Relaxed point defects in MgCa4S5 (R-3m)

Each is one defect in a periodic cell, named by the atoms that it adds and removes. Nearby atoms may have rearranged, and its site needn't be the most stable one. Unless it was free, the lattice is the bulk crystal's, which may come from another functional.

One Mg vacancy (Ca64Mg15S80, charge -2), relaxed in r2SCAN:
159
Lattice="-15.8352 0 0 -7.9176 -13.7137 0 -7.9176 4.5712 16.1707" pbc="T T T"
Mg -9.861 -10.349 0.001
Mg -5.975 -10.348 -0.001
Mg -11.877 -6.857 0
Mg -7.918 -6.863 0.002
Mg -3.959 -6.857 0
Mg -13.892 -3.366 -0.001
Mg -9.903 -3.425 0.002
Mg -5.933 -3.425 0.002
Mg -1.942 -3.364 0.001
Mg -11.951 0.001 0
Mg -7.918 0 0
Mg -3.886 -0.001 0
S -17.789 -12.568 1.412
S -13.882 -12.568 1.412
S -19.779 -9.12 1.412
S -15.835 -9.142 1.417
S -11.891 -9.121 1.412
S -7.918 -9.116 1.425
S -17.826 -5.737 1.412
S -13.845 -5.737 1.412
S -9.892 -5.711 1.429
S -5.943 -5.711 1.429
S -11.854 -2.298 1.425
S -7.918 -2.291 1.429
S -3.982 -2.299 1.426
S -21.643 -12.495 1.462
S -10.027 -12.495 1.463
S -15.835 -2.435 1.462
Ca -23.753 -11.475 2.984
Ca -17.775 -1.119 2.985
Ca -13.897 -1.119 2.984
Ca -19.768 -11.413 3.095
Ca -15.836 -11.43 3.086
Ca -11.903 -11.413 3.096
Ca -21.77 -8.009 3.083
Ca -17.817 -7.998 3.087
Ca -13.854 -7.998 3.086
Ca -9.901 -8.009 3.084
Ca -19.785 -4.57 3.084
Ca -15.836 -4.601 3.095
Ca -11.887 -4.569 3.083
Ca -7.918 -4.571 3.088
Ca -9.904 -1.135 3.083
Ca -5.932 -1.135 3.084
S -15.836 0 4.735
S -21.776 -10.279 4.758
S -17.802 -10.278 4.774
S -13.869 -10.277 4.774
S -9.895 -10.279 4.758
S -19.796 -6.856 4.763
S -15.835 -6.872 4.774
S -11.875 -6.855 4.762
S -7.918 -6.853 4.759
S -17.821 -3.429 4.758
S -13.85 -3.429 4.758
S -9.894 -3.43 4.759
S -5.941 -3.43 4.759
S -11.873 -0.005 4.758
S -7.918 -0.002 4.763
S -3.963 -0.005 4.758
Ca -23.753 -9.147 6.405
Ca -19.797 -9.143 6.421
Ca -15.835 -9.142 6.441
Ca -11.874 -9.143 6.421
Ca -21.775 -5.714 6.42
Ca -17.815 -5.711 6.421
Ca -13.855 -5.711 6.421
Ca -9.896 -5.713 6.42
Ca -19.79 -2.283 6.405
Ca -15.836 -2.284 6.393
Ca -11.881 -2.283 6.405
Ca -7.918 -2.287 6.42
Ca -17.814 1.142 6.393
Ca -13.857 1.143 6.393
Ca -9.899 1.141 6.421
Ca -5.937 1.141 6.421
S -23.754 -11.427 8.073
S -21.776 -7.996 8.085
S -17.816 -7.999 8.098
S -13.856 -7.999 8.098
S -9.896 -7.997 8.085
S -19.798 -4.571 8.085
S -15.836 -4.571 8.085
S -11.873 -4.571 8.085
S -7.918 -4.571 8.085
S -17.816 -1.143 8.073
S -13.856 -1.143 8.073
S -9.896 -1.146 8.085
S -5.94 -1.146 8.085
S -11.877 2.286 8.085
S -7.918 2.285 8.098
S -3.959 2.286 8.085
Ca -25.735 -10.283 9.75
Ca -21.772 -10.283 9.749
Ca -17.816 -3.431 9.75
Ca -13.856 -3.431 9.75
Ca -19.797 0.001 9.75
Ca -15.836 0 9.73
Ca -11.874 0.001 9.75
Ca -17.814 -10.285 9.778
Ca -13.857 -10.285 9.778
Ca -23.753 -6.856 9.75
Ca -19.79 -6.859 9.766
Ca -15.836 -6.858 9.778
Ca -11.881 -6.859 9.766
Ca -21.775 -3.429 9.751
Ca -9.896 -3.429 9.75
Ca -7.918 0.005 9.766
S -27.708 -9.137 11.413
S -23.753 -9.14 11.408
S -19.798 -9.137 11.412
S -15.835 -9.143 11.435
S -25.73 -5.712 11.412
S -21.777 -5.713 11.412
S -17.822 -5.713 11.413
S -13.85 -5.713 11.413
S -23.753 -2.289 11.412
S -19.797 -2.287 11.408
S -15.836 -2.27 11.396
S -11.875 -2.286 11.408
S -21.777 1.137 11.412
S -17.802 1.135 11.397
S -13.87 1.135 11.396
S -9.895 1.137 11.413
Ca -25.739 -8.008 13.087
Ca -21.767 -8.008 13.087
Ca -23.753 -4.571 13.082
Ca -19.784 -4.573 13.087
Ca -11.887 -4.572 13.087
Ca -15.836 -4.541 13.075
Ca -21.77 -1.133 13.087
Ca -17.817 -1.144 13.084
Ca -13.854 -1.144 13.084
Ca -9.901 -1.133 13.087
Ca -19.768 2.271 13.075
Ca -15.836 2.288 13.084
Ca -11.903 2.27 13.075
Ca -17.774 -8.023 13.187
Ca -13.897 -8.023 13.186
Ca -7.918 2.333 13.187
S -23.754 -6.852 14.742
S -27.69 -6.844 14.745
S -19.817 -6.844 14.745
S -15.836 -6.707 14.709
S -25.728 -3.431 14.741
S -21.779 -3.431 14.742
S -23.754 -0.027 14.745
S -21.644 3.353 14.708
S -10.028 3.353 14.708
S -17.826 -3.405 14.759
S -13.846 -3.405 14.759
S -19.78 -0.021 14.759
S -15.836 0 14.753
S -11.892 -0.022 14.759
S -17.79 3.426 14.759
S -13.882 3.426 14.759
Mg -25.738 -5.717 16.168
Mg -21.768 -5.717 16.168
Mg -23.753 -2.279 16.168
